Relaxed structures from a DFT study of interstitial H near the interface of amorphous HfO2 on amorphous InGaZnO4

They can include metastable forms and reference structures, such as a clean host or a free molecule. Learned potentials proposed many of the starting structures, and made any amorphous part.

A periodic cell (Ga20HHf40In20O160Zn20, charge +1), relaxed in HSE06:
261
Lattice="11 0 0 0 11 0 0 0 26.3517" pbc="T T T"
O 7.977 1.093 0.04
O 6.083 8.44 0.121
In 1.72 9.32 0.297
O 4.378 5.796 0.442
O 5.194 0.148 0.538
Ga 0.805 4.33 0.733
O 3.455 8.311 0.694
O 10.339 5.592 0.854
In 9.638 2.069 0.984
Zn 5.213 2.09 1.081
O 0.176 7.964 1.137
O 7.689 9.818 1.491
O 7.183 5.408 1.643
Zn 6.957 7.46 1.594
In 4.86 9.591 1.849
In 9.7 9.522 1.908
O 0.738 10.292 1.887
Zn 7.272 0.619 2.041
In 1.887 1.035 1.965
O 0.711 2.817 1.99
O 1.818 5.37 1.974
Ga 8.984 5.502 2.223
In 3.628 6.623 2.236
O 3.622 2.164 2.259
O 8.759 7.446 2.314
O 6.62 2.422 2.42
Ga 0.646 6.774 2.483
O 9.26 0.842 2.696
O 9.225 3.666 2.662
O 5.359 7.761 2.784
Zn 2.941 3.806 2.916
Zn 6.209 4.237 2.932
O 3.209 10.443 2.85
O 1.983 7.834 3.111
O 5.865 10.85 3.403
O 4.499 4.913 3.458
O 10.449 5.931 3.625
Ga 1.631 9.619 3.598
Zn 4.244 0.929 3.743
In 0.088 3.856 3.811
Zn 8.141 2.454 3.889
O 10.3 9.277 3.95
O 1.214 0.611 4.114
O 7.64 5.989 4.525
In 9.098 7.591 4.528
In 10.186 0.364 4.618
O 1.978 4.05 4.587
In 5.786 7.209 4.757
O 3.677 6.864 4.939
Ga 6.841 10.39 4.863
O 7.282 8.658 4.987
O 6.754 3.295 5.052
O 8.166 0.685 5.249
O 10.199 2.638 5.202
O 3.73 1.71 5.415
O 2.057 9.438 5.44
In 3.624 4.868 5.549
Ga 7.24 4.833 5.905
In 2.014 0.624 6.103
Zn 5.414 2.178 6.088
Ga 3.002 8.035 6.14
O 5.965 0.096 6.338
O 5.623 5.644 6.308
O 9.908 7.493 6.461
O 10.956 10.732 6.494
O 4.746 8.495 6.725
Zn 0.377 8.781 6.766
Ga 10.622 3.048 6.952
Ga 7.713 0.985 7.103
O 0.055 4.761 7.431
O 8.31 4.904 7.405
O 1.813 7.424 7.376
Ga 4.865 10.162 7.488
O 0.988 1.919 7.596
O 3.287 4.519 7.558
Ga 9.748 6.09 7.588
O 6.452 2.257 7.718
Zn 5.539 6.988 7.733
O 3.122 10.718 7.708
O 9.175 2.172 7.766
Zn 1.729 5.609 8.083
O 8.428 10.59 8.066
In 10.372 0.371 8.408
O 7.169 7.305 8.693
O 0.582 9.53 8.828
In 7.789 3.466 8.929
O 5.726 10.431 9.062
Zn 2.009 2.27 9.164
Ga 4.188 4.549 9.25
O 4.492 6.45 9.259
O 10.226 6.671 9.325
In 7.532 9.211 9.281
Ga 2.352 10.008 9.259
Zn 5.474 1.417 9.474
O 3.909 2.711 9.57
O 6.088 4.493 10.008
O 3.613 8.923 10.018
O 2.387 5.414 10.095
Ga 10.874 8.332 10.056
O 2.139 0.486 10.276
O 7.167 1.967 10.28
O 10.095 0.898 10.351
In 6.303 6.61 10.534
Ga 3.137 7.154 10.536
O 8.998 3.973 10.607
O 9.249 9.014 10.591
Ga 9.594 5.702 10.776
O 1.321 2.786 10.933
O 1.371 7.905 11.05
O 6.44 8.767 11.09
Ga 4.892 9.872 11.104
O 4.991 0.702 11.314
In 8.358 0.71 11.353
Zn 0.633 0.592 11.531
In 3.335 1.873 11.598
Ga 1.672 4.44 11.599
O 8.143 6.445 11.606
Zn 6.771 3.359 11.691
O 10.983 5.253 11.894
O 4.529 6.753 11.873
O 3.418 3.944 12.196
In 9.881 3.261 12.462
In 8.555 8.452 12.529
O 0.253 9.934 12.537
O 4.231 9.461 12.801
O 7.93 2.188 12.881
Ga 4.426 5.249 12.886
Ga 1.04 8.335 12.934
O 7.981 10.497 12.93
O 10.712 1.511 13.086
O 6.157 4.529 13.155
O 2.543 1.053 13.325
O 2.012 6.728 13.408
O 10.365 7.506 13.354
Zn 5.528 8.284 13.453
O 1.031 3.904 13.608
Zn 7.71 5.802 13.664
O 9.293 4.647 13.946
O 7.217 7.626 13.854
Zn 10.238 10.704 13.92
Hf 0.218 5.767 14.098
Zn 3.255 10.391 14.143
Hf 7.307 0.928 14.529
Hf 1.286 2.095 14.489
O 4.26 5.515 14.72
O 1.854 8.886 14.734
O 5.523 2.15 14.84
Hf 3.013 7.201 15.226
Hf 5.61 4.123 15.321
O 4.747 8.244 15.314
O 8.848 10.794 15.296
O 0.555 0.294 15.5
O 10.646 2.655 15.638
O 1.664 5.783 15.745
O 6.048 10.79 15.741
O 8.145 2.263 15.774
O 2.624 2.568 15.92
O 7.246 5.094 15.877
O 10.192 5.933 15.893
Hf 9.246 4.106 16.052
O 3.276 10.818 16.065
Hf 9.807 1.047 16.521
Hf 4.541 1.318 16.516
Hf 5.908 9.014 16.736
Hf 1.358 9.791 16.702
O 7.628 8.069 16.929
O 4.888 3.553 17.037
O 10.883 8.227 17.108
O 2.521 7.928 17.155
Hf 0.609 6.331 17.378
O 0.178 4.19 17.462
O 5.328 6.981 17.624
Hf 2.075 3.396 17.681
O 10.539 10.593 17.794
O 8.708 4.573 17.896
Hf 7.262 6.014 17.895
O 5.867 1.259 18.06
Hf 9.167 8.809 18.118
O 9.449 1.952 18.286
H 4.838 6.486 18.298
O 3.489 2.027 18.353
O 2.259 10.291 18.408
O 2.257 5.257 18.503
O 5.168 9.598 18.534
O 8.028 10.442 18.528
O 1.103 2.206 18.944
O 6.174 4.892 19.039
Hf 3.395 8.538 19.04
Hf 5.342 3.056 19.104
O 8.394 7.147 19.142
Hf 10.185 3.7 19.234
O 10.76 6.003 19.287
Hf 9.752 0.413 19.664
O 1.524 7.921 19.712
Hf 6.393 0.167 19.782
Hf 2.607 0.815 19.787
O 9.992 9.14 19.973
O 6.935 2.353 20.182
O 3.879 6.884 20.172
O 4.641 1.199 20.446
O 8.809 4.633 20.43
Hf 1.607 5.928 20.35
O 3.189 9.845 20.645
O 0.628 0.173 20.653
O 9.854 2.189 20.736
O 4.373 3.819 20.761
O 0.615 4.134 20.793
O 8.173 0.123 20.942
Hf 9.368 6.507 20.884
Hf 0.705 9.162 21.143
O 6.04 9.827 21.45
O 2.392 1.993 21.487
Hf 7.641 3.526 21.664
Hf 4.554 5.66 21.747
O 0.184 7.038 21.745
O 8.062 7.75 21.828
Hf 0.491 2.338 21.886
O 6.527 5.23 22.08
O 2.487 5.849 22.149
Hf 4.236 2.329 22.35
Hf 4.219 9.352 22.396
Hf 7.979 9.687 22.363
O 2.132 8.703 22.62
O 10.147 9.513 22.605
O 8.926 5.497 22.783
O 4.138 0.275 22.933
O 6.268 2.463 22.902
O 5.031 7.418 22.89
O 8.862 2.812 23.155
O 4.164 4.252 23.252
O 0.634 0.833 23.474
Hf 7.261 6.684 23.475
Hf 1.523 6.993 23.497
O 0.479 3.416 23.578
O 8.554 0.062 23.991
O 7.215 8.734 24.054
Hf 9.708 4.394 24.314
O 3.293 2.122 24.366
Hf 10.455 10.417 24.405
Hf 7.483 1.925 24.486
O 6.168 0.347 24.637
O 0.082 6.027 24.586
O 4.027 9.317 24.559
O 2.965 6.398 24.729
O 5.866 5.915 24.82
O 0.645 8.638 24.927
Hf 4.171 0.304 24.995
Hf 1.221 2.054 25.026
O 8.503 6.383 25.146
Hf 3.932 4.393 25.233
O 8.128 3.668 25.386
Hf 4.592 7.459 25.376
Hf 7.325 10.011 25.77
O 10.848 0.756 25.946
O 5.441 3.208 25.891
O 10.671 3.293 25.943
Hf 10.138 7.265 25.856
O 9.309 9.228 25.853
O 2.201 3.72 26.03
O 2.404 0.376 26.178
Zn 6.77 4.791 26.203

A periodic cell (Ga20HHf40In20O160Zn20, net moment 1 μB), relaxed in HSE06:
261
Lattice="11 0 0 0 11 0 0 0 26.3517" pbc="T T T"
O 7.924 1.096 0.044
O 6.079 8.421 0.11
In 1.733 9.328 0.271
O 4.378 5.737 0.43
O 5.202 0.094 0.467
Ga 0.853 4.34 0.716
O 3.454 8.295 0.663
In 9.598 2.126 0.941
O 10.37 5.598 0.859
Zn 5.242 2.037 1.023
O 0.212 7.969 1.132
O 7.671 9.817 1.509
Zn 6.975 7.488 1.607
O 7.19 5.424 1.699
In 4.855 9.582 1.827
In 1.886 1.044 1.938
In 9.706 9.55 1.891
O 0.746 10.302 1.854
O 0.735 2.831 1.967
O 1.842 5.373 1.967
Zn 7.292 0.617 2.088
O 3.647 2.157 2.202
Ga 9.007 5.514 2.224
In 3.649 6.607 2.212
O 8.79 7.462 2.293
O 6.627 2.426 2.373
Ga 0.668 6.775 2.481
O 9.241 3.666 2.637
O 9.279 0.855 2.666
O 5.358 7.764 2.782
O 3.207 10.449 2.816
Zn 2.97 3.79 2.906
Zn 6.222 4.217 2.967
O 2.005 7.838 3.108
O 5.857 10.853 3.395
O 4.509 4.912 3.451
O 10.464 5.932 3.621
Ga 1.639 9.622 3.585
Zn 4.238 0.934 3.721
In 0.106 3.848 3.797
Zn 8.177 2.464 3.885
O 10.315 9.285 3.934
O 1.222 0.604 4.1
O 7.657 5.999 4.53
In 9.111 7.601 4.526
In 10.195 0.361 4.616
O 1.995 4.022 4.573
In 5.783 7.202 4.759
Ga 6.835 10.387 4.855
O 6.769 3.3 5.023
O 3.673 6.838 4.956
O 7.286 8.658 4.972
O 8.17 0.68 5.235
O 10.197 2.639 5.191
O 3.735 1.699 5.403
O 2.066 9.434 5.433
In 3.641 4.835 5.555
Ga 7.257 4.833 5.901
In 2.017 0.618 6.102
Zn 5.42 2.18 6.077
Ga 2.998 8.022 6.139
O 5.974 0.087 6.338
O 5.636 5.632 6.315
O 9.912 7.5 6.469
O 10.96 10.738 6.509
O 4.75 8.477 6.726
Zn 0.376 8.792 6.777
Ga 10.625 3.047 6.946
Ga 7.729 0.975 7.094
O 0.066 4.761 7.423
O 8.321 4.898 7.408
O 1.816 7.438 7.4
Ga 4.87 10.147 7.48
O 0.986 1.917 7.611
O 3.287 4.512 7.579
Ga 9.757 6.087 7.588
O 6.461 2.245 7.711
Zn 5.537 6.97 7.744
O 3.128 10.708 7.714
O 9.184 2.167 7.773
Zn 1.736 5.609 8.08
O 8.443 10.59 8.078
In 10.377 0.386 8.448
O 7.17 7.287 8.715
In 7.785 3.463 8.928
O 0.577 9.532 8.856
O 5.726 10.399 9.064
Zn 2.012 2.254 9.172
Ga 4.186 4.529 9.266
O 4.495 6.437 9.282
O 10.239 6.652 9.34
In 7.55 9.196 9.283
Ga 2.361 9.988 9.258
Zn 5.487 1.386 9.445
O 3.916 2.675 9.564
O 6.078 4.477 10.031
O 3.612 8.897 10.03
O 2.389 5.384 10.129
Ga 10.884 8.31 10.068
O 2.145 0.456 10.295
O 7.152 1.969 10.291
O 10.054 0.905 10.421
O 9.005 3.952 10.606
In 6.314 6.588 10.553
Ga 3.141 7.128 10.555
O 9.264 8.995 10.623
Ga 9.613 5.676 10.788
O 1.331 2.73 10.972
O 1.37 7.88 11.086
O 6.472 8.763 11.119
Ga 4.902 9.838 11.103
O 5.044 0.663 11.324
In 8.26 0.633 11.354
Zn 0.618 0.595 11.544
In 3.376 1.822 11.569
Ga 1.688 4.39 11.63
O 8.157 6.401 11.635
Zn 6.721 3.333 11.702
O 10.982 5.189 11.924
O 4.533 6.725 11.904
O 3.466 3.892 12.171
In 9.813 3.212 12.447
In 8.548 8.417 12.54
O 0.309 9.962 12.6
O 4.223 9.411 12.791
O 7.891 2.143 12.904
Ga 4.441 5.201 12.894
Ga 1.026 8.317 12.955
O 8.124 10.495 13.048
O 10.738 1.561 13.22
O 6.159 4.501 13.185
O 2.639 1.013 13.333
O 10.371 7.473 13.367
O 1.988 6.696 13.46
Zn 5.499 8.214 13.453
O 1.167 3.914 13.619
Zn 7.74 5.775 13.701
O 7.207 7.61 13.853
Zn 10.193 10.704 13.918
O 9.375 4.584 14
Hf 0.214 5.712 14.114
Zn 3.257 10.314 14.142
Hf 1.391 2.096 14.425
Hf 7.418 0.965 14.634
O 4.23 5.494 14.728
O 1.833 8.849 14.762
O 5.648 2.249 15.108
Hf 2.969 7.136 15.254
O 4.702 8.182 15.315
Hf 5.655 4.23 15.402
O 8.946 10.877 15.422
O 0.657 0.314 15.54
O 8.439 2.349 15.721
O 7.336 5.174 15.694
O 6.075 10.823 15.734
O 2.85 2.535 15.844
O 1.642 5.673 15.846
O 10.195 5.997 15.918
O 0.098 2.788 15.959
O 3.354 10.691 16.072
Hf 9.179 4.254 16.183
Hf 4.529 1.23 16.538
Hf 10.001 1.139 16.58
Hf 1.326 9.741 16.704
Hf 5.804 9.027 16.759
O 7.49 8.067 16.959
O 10.773 8.277 17.11
O 2.377 7.831 17.156
O 5.331 4.296 17.345
Hf 1.742 3.236 17.429
Hf 0.56 6.453 17.413
O 0 4.363 17.698
O 5.055 7.389 17.917
O 10.456 10.598 17.85
O 5.852 1.474 18.05
O 8.349 4.647 17.956
Hf 6.749 6.113 18.147
Hf 9.029 8.784 18.149
O 9.356 2.023 18.295
O 3.469 2.28 18.272
H 3.164 5.511 18.321
O 2.258 10.248 18.363
O 2.285 5.175 18.543
O 5.111 9.925 18.515
O 1.031 1.883 18.6
O 7.972 10.436 18.593
Hf 3.545 8.538 19.037
Hf 5.229 3.205 19.169
O 8.11 7.191 19.199
Hf 9.859 3.817 19.305
O 10.614 6.142 19.316
Hf 9.671 0.471 19.643
Hf 2.575 0.83 19.695
O 5.84 5.29 19.687
O 1.676 7.78 19.717
Hf 6.325 0.261 19.764
O 9.974 8.887 19.989
O 6.858 2.516 20.175
O 4.573 1.291 20.375
O 8.656 4.798 20.532
Hf 1.35 5.853 20.481
O 0.51 0.171 20.612
O 3.026 9.946 20.621
O 0.508 4.04 20.659
O 4.253 7.591 20.663
O 9.733 2.246 20.751
O 4.17 3.845 20.795
O 8.129 0.198 20.94
Hf 9.24 6.722 20.903
Hf 0.763 9.153 21.068
O 2.281 1.992 21.378
O 6.002 9.934 21.441
Hf 4.675 5.73 21.625
Hf 7.548 3.571 21.747
O 0.162 7.007 21.769
Hf 0.402 2.259 21.889
O 7.914 7.847 21.871
O 2.544 5.96 22.039
Hf 4.137 2.344 22.332
O 6.519 5.231 22.279
Hf 4.193 9.238 22.271
Hf 7.907 9.796 22.403
O 2.075 8.712 22.595
O 10.106 9.55 22.567
O 4.057 0.238 22.847
O 8.946 5.643 22.849
O 6.172 2.455 22.876
O 5.093 7.398 23.089
O 8.734 2.898 23.239
O 4.153 4.301 23.219
O 0.604 0.837 23.446
O 0.419 3.42 23.514
Hf 1.538 7.012 23.518
Hf 7.253 6.742 23.573
O 8.533 0.118 24.005
O 7.251 8.788 24.11
O 3.259 2.121 24.29
Hf 9.682 4.443 24.348
Hf 10.408 10.425 24.388
O 3.982 9.28 24.495
O 6.136 0.34 24.579
Hf 7.33 2.02 24.58
O 0.093 6.042 24.599
O 2.961 6.37 24.719
Hf 4.135 0.253 24.883
O 5.894 5.865 24.89
O 0.64 8.635 24.904
Hf 1.206 2.068 25.006
Hf 3.99 4.374 25.189
O 8.499 6.387 25.24
Hf 4.6 7.445 25.338
O 8.188 3.672 25.536
O 5.539 3.091 25.75
Hf 7.289 10.05 25.794
O 10.819 0.793 25.913
O 10.713 3.326 25.918
Hf 10.154 7.287 25.88
O 9.316 9.258 25.881
O 2.236 3.711 25.988
O 2.39 0.388 26.113
Zn 6.807 4.823 26.268

A periodic cell (Ga20HHf40In20O160Zn20, charge -1), relaxed in HSE06:
261
Lattice="11 0 0 0 11 0 0 0 26.3517" pbc="T T T"
O 7.901 1.103 0.064
O 6.049 8.455 0.115
In 1.714 9.354 0.242
O 5.186 0.138 0.509
O 4.366 5.765 0.459
Ga 0.848 4.366 0.715
O 3.417 8.318 0.703
In 9.569 2.152 0.902
O 10.385 5.646 0.901
Zn 5.215 2.077 1.013
O 0.175 8.006 1.131
O 7.662 9.817 1.527
Zn 6.954 7.492 1.571
O 7.182 5.433 1.663
In 4.84 9.592 1.817
In 1.879 1.062 1.915
In 9.696 9.555 1.87
O 0.737 10.319 1.872
Zn 7.258 0.631 2.046
O 0.746 2.86 1.988
O 1.827 5.389 1.99
O 3.634 2.178 2.223
Ga 8.987 5.531 2.223
In 3.613 6.642 2.201
O 8.753 7.462 2.321
O 6.588 2.444 2.397
Ga 0.624 6.787 2.459
O 9.227 3.696 2.635
O 9.239 0.923 2.683
O 5.344 7.768 2.783
O 3.204 10.464 2.836
Zn 2.934 3.816 2.888
Zn 6.173 4.25 2.873
O 1.957 7.84 3.129
O 5.853 10.863 3.398
O 4.497 4.91 3.474
O 10.449 5.949 3.643
Ga 1.634 9.636 3.568
Zn 4.237 0.953 3.713
Zn 8.141 2.471 3.832
In 0.088 3.868 3.789
O 10.262 9.309 3.932
O 1.212 0.617 4.11
O 7.642 5.985 4.534
In 9.089 7.607 4.518
In 10.182 0.382 4.597
O 1.978 4.025 4.582
In 5.773 7.177 4.736
Ga 6.834 10.376 4.841
O 3.664 6.842 4.948
O 7.258 8.642 4.994
O 6.789 3.255 5.068
O 10.2 2.651 5.191
O 8.172 0.649 5.253
O 3.736 1.703 5.413
O 2.047 9.437 5.429
In 3.62 4.84 5.542
Ga 7.246 4.812 5.896
In 2.012 0.615 6.091
Zn 5.435 2.148 6.071
Ga 2.984 8.024 6.126
O 5.963 0.078 6.323
O 5.622 5.613 6.302
O 9.895 7.496 6.463
O 10.949 10.739 6.499
O 4.73 8.47 6.721
Zn 0.364 8.789 6.757
Ga 10.621 3.043 6.94
Ga 7.729 0.956 7.092
O 0.055 4.756 7.426
O 8.315 4.883 7.401
O 1.799 7.42 7.373
Ga 4.863 10.14 7.465
O 0.988 1.916 7.593
O 3.278 4.499 7.556
Ga 9.743 6.083 7.582
O 6.465 2.219 7.719
Zn 5.534 6.963 7.722
O 3.12 10.698 7.702
O 9.186 2.156 7.768
Zn 1.731 5.6 8.083
O 8.444 10.578 8.081
In 10.381 0.372 8.434
O 7.166 7.274 8.687
O 0.576 9.517 8.832
In 7.783 3.441 8.928
O 5.739 10.393 9.027
Zn 2.017 2.254 9.153
Ga 4.191 4.521 9.245
O 4.485 6.426 9.244
O 10.221 6.651 9.325
In 7.537 9.181 9.266
Ga 2.358 9.978 9.254
Zn 5.493 1.367 9.451
O 3.923 2.67 9.539
O 6.088 4.471 9.979
O 3.612 8.893 10.023
O 2.384 5.373 10.095
Ga 10.873 8.309 10.057
O 2.126 0.456 10.264
O 7.161 1.943 10.297
O 10.075 0.887 10.395
In 6.304 6.583 10.544
Ga 3.137 7.113 10.534
O 8.989 3.94 10.605
O 9.253 9.002 10.592
Ga 9.597 5.667 10.778
O 1.337 2.742 10.93
O 1.371 7.874 11.043
O 6.462 8.749 11.072
Ga 4.899 9.807 11.125
O 5.004 0.637 11.284
In 8.318 0.656 11.381
Zn 0.633 0.582 11.55
In 3.364 1.827 11.555
Ga 1.687 4.393 11.624
O 8.151 6.418 11.599
Zn 6.78 3.339 11.704
O 4.521 6.704 11.845
O 10.981 5.193 11.882
O 3.466 3.893 12.147
In 9.871 3.212 12.464
In 8.57 8.431 12.535
O 0.274 9.912 12.542
O 4.257 9.392 12.816
O 7.942 2.15 12.892
Ga 4.441 5.208 12.876
Ga 1.043 8.289 12.937
O 8.01 10.476 12.997
O 6.163 4.512 13.129
O 10.778 1.526 13.176
O 2.625 0.978 13.289
O 10.37 7.467 13.333
O 1.993 6.675 13.408
O 1.132 3.881 13.563
Zn 5.547 8.28 13.571
Zn 7.739 5.764 13.716
O 7.238 7.605 13.834
O 9.37 4.575 13.966
Zn 10.35 10.682 13.985
Hf 0.198 5.706 14.104
Zn 3.258 10.305 14.155
Hf 1.439 2.094 14.447
Hf 7.43 0.927 14.623
O 4.239 5.501 14.698
O 1.85 8.835 14.718
O 5.665 2.229 15.065
Hf 2.966 7.124 15.255
Hf 5.635 4.209 15.399
O 4.716 8.172 15.372
O 8.99 10.856 15.36
O 0.691 0.272 15.506
O 8.446 2.316 15.71
O 7.319 5.154 15.661
O 1.597 5.661 15.743
O 6.108 10.797 15.728
O 2.895 2.594 15.805
O 0.119 2.734 15.912
O 10.151 5.982 15.877
O 3.365 10.718 16.056
Hf 9.155 4.23 16.193
Hf 4.537 1.243 16.529
Hf 10.016 1.123 16.569
Hf 1.337 9.688 16.741
Hf 5.848 9.017 16.82
O 7.531 8.041 16.945
O 2.392 7.809 17.119
O 10.81 8.229 17.125
O 5.353 4.24 17.317
Hf 1.744 3.291 17.448
Hf 0.554 6.337 17.401
O 10.825 4.287 17.593
O 10.517 10.576 17.808
O 5.873 1.453 18.032
O 8.303 4.596 17.965
O 5.125 7.391 17.97
Hf 9.069 8.74 18.148
O 3.475 2.24 18.233
Hf 6.787 6.08 18.171
O 9.358 1.961 18.284
O 2.017 5.072 18.39
O 2.297 10.219 18.363
O 5.129 9.907 18.55
O 7.991 10.39 18.553
O 1.035 1.942 18.66
Hf 5.231 3.18 19.145
Hf 3.6 8.456 19.091
O 8.167 7.163 19.203
Hf 9.88 3.769 19.32
O 10.648 6.114 19.31
Hf 9.724 0.408 19.632
Hf 2.584 0.813 19.687
O 5.931 5.203 19.685
O 1.723 7.794 19.736
Hf 6.349 0.259 19.76
H 3.436 5.87 19.922
O 10.017 8.952 19.975
O 6.861 2.485 20.17
Hf 1.526 5.78 20.33
O 4.576 1.249 20.355
O 0.558 0.163 20.618
O 8.706 4.767 20.569
O 9.787 2.178 20.718
O 0.505 4.034 20.698
O 2.998 9.944 20.654
O 4.276 3.763 20.837
O 4.409 7.776 20.788
O 8.163 0.169 20.902
Hf 9.309 6.699 20.919
Hf 0.836 9.13 21.059
O 2.309 1.991 21.38
Hf 4.547 5.743 21.541
O 6.028 10.002 21.493
Hf 7.43 3.651 21.706
O 0.191 7.054 21.748
Hf 0.426 2.263 21.852
O 7.941 7.858 21.854
O 2.514 5.934 22.086
Hf 4.134 2.338 22.347
O 6.452 5.309 22.254
Hf 4.208 9.273 22.304
Hf 7.929 9.799 22.381
O 2.099 8.713 22.641
O 10.1 9.579 22.589
O 4.062 0.27 22.887
O 6.157 2.46 22.902
O 8.926 5.696 22.869
O 8.68 2.965 23.164
O 4.117 4.302 23.224
O 5.08 7.48 23.192
O 0.623 0.845 23.466
O 0.383 3.41 23.521
Hf 7.205 6.778 23.55
Hf 1.51 6.994 23.47
O 8.531 0.179 24.004
O 7.286 8.818 24.115
O 3.239 2.143 24.329
Hf 9.674 4.439 24.293
Hf 10.411 10.45 24.371
Hf 7.352 2.003 24.527
O 6.129 0.347 24.608
O 0.063 6.05 24.601
O 3.93 9.331 24.58
O 2.926 6.384 24.747
Hf 4.128 0.289 24.913
O 5.864 5.869 24.894
O 0.605 8.666 24.912
Hf 1.192 2.104 25.005
Hf 3.982 4.399 25.179
O 8.455 6.414 25.271
Hf 4.559 7.459 25.331
O 8.214 3.637 25.525
O 5.529 3.127 25.77
Hf 7.287 10.057 25.789
O 10.805 0.837 25.933
O 10.708 3.376 25.932
Hf 10.128 7.302 25.86
O 9.306 9.294 25.9
O 2.233 3.733 26.012
O 2.374 0.415 26.157
Zn 6.835 4.827 26.211
